Relaxed structures from a DFT study of these cases:
- tetraisopropoxohafnium adsorbed on a full inhibitor layer of acetylacetone (enol) (bound by Hacac → C5H7O2* + ½ H2; 2.7 per nm²) on bare W(110)
- the reaction Hf(OiPr)4 → C12H27HfO4* + H* (by C-H scission; Hf(OiPr)4 = tetraisopropoxohafnium) at a full inhibitor layer of acetylacetone (enol) (bound by Hacac → C5H7O2* + ½ H2; 2.7 per nm²) on bare W(110)
- the reaction Hf(OiPr)4 → Hf(OiPr)3* + OiPr* (Hf(OiPr)4 = tetraisopropoxohafnium) at a full inhibitor layer of acetylacetone (enol) (bound by Hacac → C5H7O2* + ½ H2; 2.7 per nm²) on bare W(110)
- tetraisopropoxohafnium adsorbed on a full inhibitor layer of acetylacetone (enol) (bound by Hacac → C5H7O2* + ½ H2; 2.7 per nm²), less one molecule per cell, on bare W(110)
- the reaction Hf(OiPr)4 → Hf(OiPr)3* + OiPr* (Hf(OiPr)4 = tetraisopropoxohafnium) at a full inhibitor layer of acetylacetone (enol) (bound by Hacac → C5H7O2* + ½ H2; 2.7 per nm²), less one molecule per cell, on bare W(110)

They can include metastable forms and reference structures, such as a clean host or a free molecule. Learned potentials proposed many of the starting structures, and made any amorphous part.

A slab (C27H49HfO10W84), relaxed in r2SCAN+rVV10 with the first 42 atoms held:
171
Lattice="12.9382 0 0 -5.9863 11.47 0 0 0 27.5" pbc="T T F"
W 3.862 0.273 6
W 11.586 0.819 6
W 6.373 1.365 6
W 1.159 1.912 6
W 8.883 2.458 6
W 3.669 3.004 6
W -1.545 3.55 6
W 6.179 4.096 6
W 0.965 4.643 6
W 8.69 5.189 6
W 3.476 5.735 6
W -1.738 6.281 6
W 5.986 6.827 6
W 0.772 7.374 6
W 8.497 7.92 6
W 3.283 8.466 6
W -1.931 9.012 6
W 5.793 9.558 6
W 0.579 10.104 6
W -4.635 10.651 6
W 3.09 11.197 6
W 0 0 8.235
W 7.724 0.546 8.235
W 2.51 1.092 8.235
W 10.235 1.639 8.235
W 5.021 2.185 8.235
W -0.193 2.731 8.235
W 7.531 3.277 8.235
W 2.317 3.823 8.235
W 10.042 4.37 8.235
W 4.828 4.916 8.235
W -0.386 5.462 8.235
W 7.338 6.008 8.235
W 2.124 6.554 8.235
W -3.09 7.101 8.235
W 4.635 7.647 8.235
W -0.579 8.193 8.235
W 7.145 8.739 8.235
W 1.931 9.285 8.235
W -3.283 9.832 8.235
W 4.441 10.378 8.235
W -0.772 10.924 8.235
W 11.586 0.83 10.441
W 3.65 2.999 10.434
W 8.662 5.202 10.446
W 3.842 0.271 10.469
W 6.381 1.35 10.503
W 1.147 1.883 10.499
W 8.864 2.477 10.465
W -1.533 3.551 10.486
W 6.161 4.086 10.471
W 0.977 4.666 10.483
W 3.469 5.731 10.47
W -1.754 6.263 10.47
W 5.979 6.831 10.469
W 0.768 7.352 10.488
W 8.499 7.931 10.511
W 3.257 8.432 10.475
W -1.92 8.989 10.458
W 5.776 9.572 10.451
W 0.603 10.099 10.484
W -4.644 10.629 10.533
W 3.104 11.198 10.458
W 4.426 10.33 12.547
W -0.095 2.774 12.612
W 2.376 3.783 12.58
W 4.835 4.915 12.601
W 7.296 5.968 12.608
W 4.599 7.631 12.619
W -0.585 8.101 12.587
W 7.85 0.575 12.698
W 2.566 1.077 12.651
W 10.234 1.624 12.659
W 5.002 2.165 12.683
W 7.548 3.283 12.659
W 10.013 4.384 12.656
W -0.377 5.447 12.718
W -3.145 7.102 12.686
W 7.016 8.737 12.723
W 1.889 9.233 12.673
W -3.148 9.798 12.715
W -0.787 10.861 12.661
W 6.932 11.409 12.811
W 2.086 6.495 12.901
O 12.053 1.622 14.143
O 1.222 10.705 14.161
O 7.477 1.969 14.292
O -3.578 8.489 14.318
O -3.464 11.212 14.272
C 6.092 2.053 14.628
C 5.387 0.765 14.679
C 10.777 1.793 14.739
C -2.04 4.495 14.721
O -0.606 4.614 14.671
C 7.984 8.583 14.676
C -0.097 10.862 14.698
C -4.821 11.247 14.697
C 10.292 3.158 14.771
H 4.03 7.171 14.772
C 7.438 9.946 14.766
O 2.171 6.303 15.013
H 4.443 0.82 15.215
H 9.32 3.181 15.258
H -2.394 6.518 15.375
H 7.657 6.589 15.434
H 2.297 8.915 15.436
H 6.556 9.978 15.399
H 4.643 11.248 15.421
H 6.37 3.96 15.535
C 3.294 7.002 15.603
H -0.154 8.917 15.586
H 1.405 1.669 15.688
C -2.615 5.495 15.694
C 10.395 0.787 15.779
C 5.895 3.003 15.772
H 9.244 5.379 15.755
C 7.581 7.629 15.764
C -0.432 9.949 15.826
C 1.055 0.657 15.908
H 9.316 0.835 15.937
H 4.832 3.181 15.931
H 6.541 7.809 16.036
H -1.508 9.98 16.001
C 2.902 8.356 16.149
H 4.312 5.206 16.227
H 0.03 0.719 16.26
Hf 0.7 5.019 16.324
H 3.805 8.94 16.352
C 4.031 6.175 16.631
H 1.674 0.239 16.711
H 10.895 0.95 16.739
H 6.332 2.604 16.697
H -2.193 5.352 16.692
H 8.213 7.762 16.653
H 0.085 10.25 16.747
O 2.197 3.89 16.901
H 4.931 6.712 16.936
H 3.627 1.658 17.1
H 2.344 8.242 17.077
O -0.499 3.9 17.37
O 0.434 6.605 17.372
H -1.766 8.004 17.375
H 10.611 3.029 17.501
H 3.414 6.013 17.516
H 0.635 8.543 17.916
C 3.54 2.215 18.033
H 1.414 2.382 18.029
H 4.426 2.841 18.149
C 2.277 3.055 18.05
H -0.529 1.385 18.216
C -1.504 3.329 18.168
C 0.154 7.632 18.292
C -1.34 7.902 18.374
H -2.537 5.169 18.69
H 3.516 1.498 18.858
C -0.998 2.092 18.9
H -1.853 7.092 18.892
H -1.524 8.829 18.923
C -2.055 4.325 19.18
C 2.208 3.888 19.322
H 11.11 1.588 19.401
H 1.287 4.469 19.35
H 3.057 4.575 19.371
H 1.826 7.124 19.563
H -0.262 2.374 19.656
C 0.755 7.316 19.652
H 10.143 3.839 19.82
H -1.249 4.702 19.813
H 0.282 6.434 20.087
H 2.239 3.246 20.206
H 0.609 8.156 20.334

A slab (C27H49HfO10W84), relaxed in r2SCAN+rVV10 with the first 42 atoms held:
171
Lattice="12.9382 0 0 -5.9863 11.47 0 0 0 27.5" pbc="T T F"
W 3.862 0.273 6
W 11.586 0.819 6
W 6.373 1.365 6
W 1.159 1.912 6
W 8.883 2.458 6
W 3.669 3.004 6
W -1.545 3.55 6
W 6.179 4.096 6
W 0.965 4.643 6
W 8.69 5.189 6
W 3.476 5.735 6
W -1.738 6.281 6
W 5.986 6.827 6
W 0.772 7.374 6
W 8.497 7.92 6
W 3.283 8.466 6
W -1.931 9.012 6
W 5.793 9.558 6
W 0.579 10.104 6
W -4.635 10.651 6
W 3.09 11.197 6
W 0 0 8.235
W 7.724 0.546 8.235
W 2.51 1.092 8.235
W 10.235 1.639 8.235
W 5.021 2.185 8.235
W -0.193 2.731 8.235
W 7.531 3.277 8.235
W 2.317 3.823 8.235
W 10.042 4.37 8.235
W 4.828 4.916 8.235
W -0.386 5.462 8.235
W 7.338 6.008 8.235
W 2.124 6.554 8.235
W -3.09 7.101 8.235
W 4.635 7.647 8.235
W -0.579 8.193 8.235
W 7.145 8.739 8.235
W 1.931 9.285 8.235
W -3.283 9.832 8.235
W 4.441 10.378 8.235
W -0.772 10.924 8.235
W 11.588 0.832 10.441
W 3.65 2.998 10.441
W 8.661 5.201 10.446
W 3.838 0.278 10.461
W 6.378 1.353 10.503
W 1.145 1.888 10.498
W 8.861 2.473 10.468
W -1.534 3.551 10.485
W 6.16 4.083 10.476
W 0.976 4.665 10.48
W 3.47 5.733 10.471
W -1.755 6.264 10.472
W 5.981 6.83 10.469
W 0.769 7.357 10.488
W 8.499 7.931 10.511
W 3.259 8.433 10.474
W -1.919 8.988 10.453
W 5.778 9.571 10.45
W 0.602 10.102 10.487
W -4.644 10.63 10.528
W 3.104 11.193 10.453
W 4.432 10.325 12.544
W 10.231 1.61 12.647
W -0.105 2.787 12.625
W 2.375 3.781 12.58
W 4.84 4.917 12.604
W 7.306 5.969 12.605
W 4.597 7.639 12.617
W -0.576 8.119 12.593
W -0.792 10.866 12.636
W 7.864 0.54 12.703
W 2.567 1.076 12.652
W 5.013 2.152 12.706
W 7.548 3.278 12.665
W 10.007 4.379 12.654
W -0.378 5.455 12.697
W -3.14 7.1 12.686
W 7.02 8.736 12.734
W 1.903 9.237 12.685
W -3.149 9.803 12.701
W 6.942 11.414 12.798
W 2.082 6.493 12.878
O 12.054 1.597 14.135
O 1.392 10.68 14.25
O 7.509 1.946 14.274
O -3.571 8.503 14.306
O -3.417 11.215 14.28
C 6.127 1.995 14.638
O -0.59 4.537 14.629
C 5.455 0.683 14.653
C 10.776 1.757 14.728
C -2.031 4.45 14.705
H 3.804 7.387 14.716
C 7.995 8.609 14.683
C 7.454 9.984 14.74
C 0.026 10.794 14.651
C -4.777 11.274 14.681
C 10.289 3.12 14.765
O 2.135 6.201 14.996
H 4.404 4.963 15.131
H 4.518 0.701 15.206
H 9.321 3.148 15.257
H -2.331 6.476 15.373
H 6.58 10.029 15.385
H 4.628 11.203 15.391
H 7.703 6.651 15.534
C 3.349 6.777 15.541
H -0.054 8.84 15.527
H 1.488 1.687 15.675
H 6.463 3.819 15.683
H 9.273 5.369 15.73
C -2.581 5.456 15.685
C 10.394 0.742 15.758
C 7.637 7.702 15.826
C -0.358 9.869 15.757
C 1.098 0.688 15.891
H 9.317 0.797 15.927
C 5.971 2.857 15.853
C 4.352 5.721 15.926
H -1.441 9.885 15.887
H 5.341 6.161 16.042
H 4.921 3.044 16.058
H 6.613 7.898 16.144
H 0.07 0.79 16.222
Hf 0.662 4.967 16.333
H 2.34 8.526 16.286
C 3.054 7.778 16.635
H 1.689 0.252 16.706
H 10.905 0.891 16.715
H 6.424 2.374 16.73
H -2.179 5.297 16.688
H 8.311 7.873 16.677
H 0.115 10.173 16.7
H 4.058 5.201 16.836
H 3.982 8.287 16.912
O 2.202 3.965 17.017
H 3.628 1.719 17.224
H -1.826 8.064 17.228
O -0.503 3.774 17.336
O 0.263 6.532 17.355
H 10.581 2.97 17.52
H 2.653 7.282 17.52
H 0.601 8.461 17.856
C 3.542 2.289 18.149
H 1.416 2.44 18.121
H -0.572 1.282 18.212
C 2.274 3.119 18.16
C -1.507 3.246 18.164
C 0.03 7.605 18.237
C -1.446 7.973 18.245
H 4.426 2.921 18.252
H -2.386 5.162 18.696
H -2.029 7.213 18.767
H -1.595 8.928 18.756
C -1.024 1.999 18.896
H 3.527 1.585 18.985
C -1.994 4.27 19.18
H 11.077 1.513 19.403
C 2.179 3.954 19.426
H 1.24 4.508 19.448
H 3.005 4.671 19.464
H -0.278 2.268 19.647
H 1.596 7.028 19.616
C 0.538 7.29 19.634
H 10.151 3.839 19.795
H -1.173 4.564 19.838
H -0.018 6.457 20.066
H 2.231 3.323 20.317
H 0.409 8.16 20.282

A slab (C27H49HfO10W84), relaxed in r2SCAN+rVV10 with the first 42 atoms held:
171
Lattice="12.9382 0 0 -5.9863 11.47 0 0 0 27.5" pbc="T T F"
W 3.862 0.273 6
W 11.586 0.819 6
W 6.373 1.365 6
W 1.159 1.912 6
W 8.883 2.458 6
W 3.669 3.004 6
W -1.545 3.55 6
W 6.179 4.096 6
W 0.965 4.643 6
W 8.69 5.189 6
W 3.476 5.735 6
W -1.738 6.281 6
W 5.986 6.827 6
W 0.772 7.374 6
W 8.497 7.92 6
W 3.283 8.466 6
W -1.931 9.012 6
W 5.793 9.558 6
W 0.579 10.104 6
W -4.635 10.651 6
W 3.09 11.197 6
W 0 0 8.235
W 7.724 0.546 8.235
W 2.51 1.092 8.235
W 10.235 1.639 8.235
W 5.021 2.185 8.235
W -0.193 2.731 8.235
W 7.531 3.277 8.235
W 2.317 3.823 8.235
W 10.042 4.37 8.235
W 4.828 4.916 8.235
W -0.386 5.462 8.235
W 7.338 6.008 8.235
W 2.124 6.554 8.235
W -3.09 7.101 8.235
W 4.635 7.647 8.235
W -0.579 8.193 8.235
W 7.145 8.739 8.235
W 1.931 9.285 8.235
W -3.283 9.832 8.235
W 4.441 10.378 8.235
W -0.772 10.924 8.235
W 11.594 0.837 10.449
W 3.644 2.997 10.434
W 8.659 5.199 10.439
W 5.784 9.576 10.43
W 3.837 0.277 10.459
W 6.374 1.351 10.496
W 1.145 1.891 10.518
W 8.856 2.465 10.467
W -1.538 3.543 10.499
W 6.154 4.081 10.477
W 0.963 4.646 10.489
W 3.464 5.723 10.478
W -1.751 6.257 10.47
W 5.987 6.825 10.461
W 0.79 7.368 10.499
W 8.506 7.926 10.501
W 3.275 8.446 10.466
W -1.91 8.988 10.452
W 0.607 10.114 10.489
W -4.639 10.634 10.522
W 3.091 11.189 10.458
W 4.441 10.332 12.532
W 10.206 1.597 12.645
W 7.542 3.283 12.647
W 2.337 3.824 12.649
W 9.976 4.371 12.65
W 4.814 4.925 12.615
W 7.303 5.963 12.607
W 4.655 7.648 12.576
W -0.591 8.136 12.577
W -0.79 10.871 12.618
W 7.842 0.522 12.73
W 2.559 1.087 12.654
W 4.985 2.151 12.689
W -0.12 2.811 12.736
W -0.346 5.484 12.692
W -3.131 7.083 12.677
W 7.043 8.735 12.694
W -3.146 9.793 12.694
W 2.084 6.502 12.769
W 1.964 9.257 12.781
W 6.928 11.406 12.805
O 12.039 1.535 14.165
O 7.421 1.973 14.262
O -3.552 8.468 14.298
O -3.443 11.177 14.253
O 2.317 7.774 14.44
O 1.428 10.744 14.352
O -0.669 4.265 14.455
C 6.034 2.004 14.627
H 4.397 8.042 14.64
C 8.005 8.541 14.641
C 5.419 0.67 14.691
C 10.741 1.657 14.725
C 10.197 2.99 14.734
C -2.107 4.303 14.674
C 7.437 9.91 14.699
C 0.04 10.816 14.658
C -4.797 11.207 14.675
H 4.467 0.662 15.216
H 9.229 3.003 15.225
H 3.801 5.67 15.303
C 3.482 7.813 15.275
H -0.08 8.809 15.38
H 6.568 9.937 15.353
H 4.726 11.133 15.415
H -2.189 6.278 15.502
H 7.786 6.563 15.462
H 6.232 3.908 15.569
C -0.382 9.817 15.687
H 3.026 9.865 15.741
C 10.4 0.649 15.762
H 1.652 1.475 15.819
C 5.804 2.924 15.789
C -2.487 5.261 15.765
C 7.639 7.605 15.76
H -1.466 9.832 15.808
C 1.102 0.536 15.932
H 9.318 0.627 15.904
H 9.369 5.24 15.887
H 4.734 3.057 15.959
Hf 0.877 4.237 16.016
C 3.722 6.512 15.994
H 6.588 7.73 16.024
H 0.08 0.766 16.206
C 3.39 8.974 16.245
H 4.651 6.572 16.567
H 8.257 7.804 16.646
H 10.88 0.853 16.724
H 6.27 2.53 16.704
H -2.024 4.993 16.72
H 2.907 6.314 16.688
H 4.37 9.175 16.686
H 0.09 10.035 16.656
H -4.413 11.442 16.746
O 0.512 5.913 16.83
O 2.559 3.694 16.866
H -1.526 7.655 16.929
H 0.948 7.87 16.983
O -0.251 3.124 17.104
H 2.703 8.731 17.058
C 0.464 7.102 17.592
H 4.098 1.651 17.68
H 10.858 2.669 17.857
C -0.968 7.543 17.856
H 4.99 4.098 17.994
H 2.421 1.313 18.126
H 12.377 0.688 18.214
C -1.053 2.815 18.224
C 2.95 3.406 18.201
C 3.287 1.931 18.355
H -0.96 8.508 18.366
H -1.49 6.831 18.496
C 4.121 4.281 18.626
H 3.87 5.338 18.562
H 2.267 6.65 18.707
H -1.357 4.886 18.758
C -0.573 1.536 18.897
H 2.1 3.631 18.866
C 1.235 6.944 18.893
C -1.061 3.952 19.23
H 0.441 1.68 19.277
H 3.601 1.72 19.38
H 1.242 7.89 19.439
H 0.768 6.187 19.526
H 11.714 1.291 19.738
H -0.063 4.081 19.655
H 4.393 4.059 19.661
H -1.757 3.735 20.042

A slab (C27H49HfO10W84), relaxed in r2SCAN+rVV10 with the first 42 atoms held:
171
Lattice="12.9382 0 0 -5.9863 11.47 0 0 0 27.5" pbc="T T F"
W 3.862 0.273 6
W 11.586 0.819 6
W 6.373 1.365 6
W 1.159 1.912 6
W 8.883 2.458 6
W 3.669 3.004 6
W -1.545 3.55 6
W 6.179 4.096 6
W 0.965 4.643 6
W 8.69 5.189 6
W 3.476 5.735 6
W -1.738 6.281 6
W 5.986 6.827 6
W 0.772 7.374 6
W 8.497 7.92 6
W 3.283 8.466 6
W -1.931 9.012 6
W 5.793 9.558 6
W 0.579 10.104 6
W -4.635 10.651 6
W 3.09 11.197 6
W 0 0 8.235
W 7.724 0.546 8.235
W 2.51 1.092 8.235
W 10.235 1.639 8.235
W 5.021 2.185 8.235
W -0.193 2.731 8.235
W 7.531 3.277 8.235
W 2.317 3.823 8.235
W 10.042 4.37 8.235
W 4.828 4.916 8.235
W -0.386 5.462 8.235
W 7.338 6.008 8.235
W 2.124 6.554 8.235
W -3.09 7.101 8.235
W 4.635 7.647 8.235
W -0.579 8.193 8.235
W 7.145 8.739 8.235
W 1.931 9.285 8.235
W -3.283 9.832 8.235
W 4.441 10.378 8.235
W -0.772 10.924 8.235
W 3.642 2.998 10.432
W 8.664 5.201 10.437
W 5.997 6.831 10.448
W -1.911 8.984 10.45
W 5.789 9.572 10.437
W 3.092 11.193 10.447
W 3.837 0.277 10.453
W 11.59 0.835 10.455
W 6.374 1.353 10.495
W 1.142 1.888 10.516
W 8.852 2.47 10.462
W -1.535 3.548 10.5
W 6.152 4.083 10.478
W 0.96 4.641 10.493
W 3.47 5.735 10.487
W -1.748 6.257 10.478
W 0.788 7.363 10.501
W 8.507 7.928 10.501
W 3.283 8.452 10.469
W 0.606 10.111 10.481
W -4.637 10.631 10.524
W 4.462 10.39 12.522
W 10.188 1.618 12.623
W 7.54 3.293 12.64
W 2.339 3.813 12.646
W 4.816 4.919 12.606
W 7.284 5.982 12.595
W 4.618 7.67 12.625
W -0.562 8.121 12.595
W -0.788 10.863 12.606
W 7.835 0.52 12.728
W 2.565 1.084 12.651
W 4.984 2.139 12.692
W -0.121 2.785 12.746
W 9.983 4.365 12.654
W -0.333 5.474 12.717
W -3.131 7.084 12.669
W 7.014 8.731 12.712
W 1.937 9.275 12.739
W -3.145 9.794 12.687
W 2.09 6.462 12.756
W 6.935 11.43 12.826
O 3.066 7.837 14.123
O 12.108 1.523 14.244
O 7.403 1.965 14.254
O -3.553 8.474 14.283
O 1.398 10.719 14.344
O -3.436 11.181 14.256
O -0.669 4.25 14.481
C 6.021 1.988 14.631
C 5.4 0.658 14.684
C 10.773 1.608 14.705
C 10.209 2.937 14.729
C -2.118 4.271 14.674
C 8.011 8.544 14.653
C 7.447 9.913 14.716
C 0.003 10.791 14.651
C -4.786 11.209 14.684
H 4.445 0.655 15.203
H 9.23 2.937 15.198
H 4.91 6.265 15.293
H 4.492 8.71 15.287
H 4.621 11.033 15.297
H -0.156 8.788 15.424
H 6.585 9.943 15.377
H -2.223 6.252 15.501
H 7.816 6.577 15.503
C 3.656 8.018 15.466
H 6.245 3.884 15.575
C 10.367 0.558 15.693
C -0.45 9.809 15.695
H 9.287 0.598 15.842
H 1.568 1.534 15.792
C 5.792 2.91 15.791
C -2.512 5.23 15.762
C 7.688 7.623 15.795
H -1.538 9.836 15.778
C 1.128 0.545 15.946
H 4.722 3.069 15.935
H 9.343 5.198 15.883
C 4.184 6.707 15.984
H 2.357 9.639 16.017
Hf 0.774 4.448 16.091
H 6.655 7.758 16.108
H 3.387 5.984 16.15
H 0.109 0.664 16.298
H 1.766 8.013 16.42
C 2.644 8.654 16.376
H 8.347 7.83 16.649
H 1.714 0.029 16.716
H 10.863 0.671 16.663
H 6.23 2.51 16.717
H -2.058 4.964 16.719
H -0.012 10.047 16.675
O 2.525 3.922 16.805
O 0.443 6.145 16.913
H 4.689 6.885 16.936
H 10.104 2.766 17.335
O -0.256 3.335 17.258
H 3.065 8.748 17.38
H 3.924 1.777 17.596
H 0.261 8.017 17.672
H 4.993 4.268 17.825
H -1.971 7.019 17.786
H -0.739 1.516 18.01
C 0.179 6.983 18.026
H 2.247 1.589 18.116
C 2.942 3.629 18.135
C 3.17 2.136 18.299
C -0.885 2.574 18.266
C 10.559 2.858 18.32
C 4.171 4.439 18.52
H 3.946 5.503 18.531
C -1.231 6.787 18.552
H 10.369 3.867 18.694
H 2.225 6.873 18.694
H 2.136 3.92 18.822
H -1.377 5.757 18.882
H 10.072 2.149 18.993
C 1.222 6.758 19.106
H 3.509 1.913 19.314
H -1.399 7.448 19.405
H 4.499 4.153 19.522
H 1.132 5.752 19.52
H 0.798 2.514 19.636
C -0.247 2.816 19.626
H -0.313 3.873 19.892
H 1.095 7.478 19.918
H -0.776 2.241 20.389

A slab (C15H21O6W84), relaxed in r2SCAN+rVV10 with the first 42 atoms held:
126
Lattice="12.9382 0 0 -5.9863 11.47 0 0 0 25" pbc="T T F"
W 3.862 0.273 6
W 11.586 0.819 6
W 6.373 1.365 6
W 1.159 1.912 6
W 8.883 2.458 6
W 3.669 3.004 6
W -1.545 3.55 6
W 6.179 4.096 6
W 0.965 4.643 6
W 8.69 5.189 6
W 3.476 5.735 6
W -1.738 6.281 6
W 5.986 6.827 6
W 0.772 7.374 6
W 8.497 7.92 6
W 3.283 8.466 6
W -1.931 9.012 6
W 5.793 9.558 6
W 0.579 10.104 6
W -4.635 10.651 6
W 3.09 11.197 6
W 0 0 8.235
W 7.724 0.546 8.235
W 2.51 1.092 8.235
W 10.235 1.639 8.235
W 5.021 2.185 8.235
W -0.193 2.731 8.235
W 7.531 3.277 8.235
W 2.317 3.823 8.235
W 10.042 4.37 8.235
W 4.828 4.916 8.235
W -0.386 5.462 8.235
W 7.338 6.008 8.235
W 2.124 6.554 8.235
W -3.09 7.101 8.235
W 4.635 7.647 8.235
W -0.579 8.193 8.235
W 7.145 8.739 8.235
W 1.931 9.285 8.235
W -3.283 9.832 8.235
W 4.441 10.378 8.235
W -0.772 10.924 8.235
W 11.59 0.829 10.448
W 3.648 2.996 10.444
W 8.668 5.198 10.444
W 3.842 0.273 10.463
W 6.373 1.351 10.505
W 1.145 1.878 10.496
W 8.861 2.469 10.461
W -1.537 3.537 10.515
W 6.161 4.08 10.482
W 0.959 4.631 10.476
W 3.474 5.729 10.461
W -1.749 6.257 10.48
W 5.987 6.827 10.469
W 0.775 7.367 10.47
W 8.504 7.926 10.51
W 3.279 8.453 10.452
W -1.918 8.988 10.453
W 5.782 9.568 10.45
W 0.603 10.11 10.485
W -4.643 10.625 10.526
W 3.096 11.196 10.459
W 4.427 10.309 12.546
W 2.551 1.096 12.631
W 7.545 3.289 12.642
W 2.363 3.804 12.6
W 4.828 4.932 12.625
W 7.297 5.97 12.618
W 2.114 6.528 12.622
W 4.597 7.627 12.623
W -0.568 8.129 12.589
W -0.807 10.858 12.641
W 7.837 0.549 12.722
W 10.203 1.597 12.663
W 4.977 2.14 12.738
W -0.115 2.788 12.732
W 9.964 4.381 12.677
W -0.326 5.465 12.677
W -3.129 7.092 12.69
W 7.015 8.722 12.72
W 1.919 9.247 12.704
W -3.158 9.8 12.706
W 6.906 11.402 12.821
O 11.984 1.501 14.135
O 7.307 1.958 14.238
O -3.509 11.21 14.247
O -0.614 4.184 14.307
O -3.565 8.483 14.302
O 1.365 10.671 14.254
C 5.379 0.575 14.74
C 10.691 1.647 14.734
C 5.939 1.934 14.697
C 10.219 3.02 14.732
C -1.989 4.284 14.681
C 7.998 8.55 14.675
C 0.004 10.728 14.686
C -4.851 11.217 14.711
C 7.433 9.905 14.784
H 9.265 3.098 15.247
H 4.424 0.534 15.257
H 7.891 6.548 15.439
H 0 8.709 15.408
H 6.549 9.914 15.415
H 4.63 11.14 15.537
H -1.777 6.219 15.587
H 1.297 1.669 15.662
H 6.1 3.818 15.695
C -0.33 9.704 15.73
C 10.351 0.691 15.828
C -2.158 5.226 15.841
C 7.65 7.568 15.759
C 1.036 0.639 15.919
C 5.759 2.802 15.91
H -1.408 9.67 15.892
H 9.272 0.712 15.988
H 6.584 7.606 15.981
H 9.725 5.319 16.1
H 4.702 2.852 16.177
H 0.036 0.631 16.343
H 1.736 0.279 16.682
H -1.613 4.852 16.716
H 8.218 7.787 16.673
H 0.17 9.937 16.679
H 10.848 0.94 16.774
H 6.321 2.407 16.767
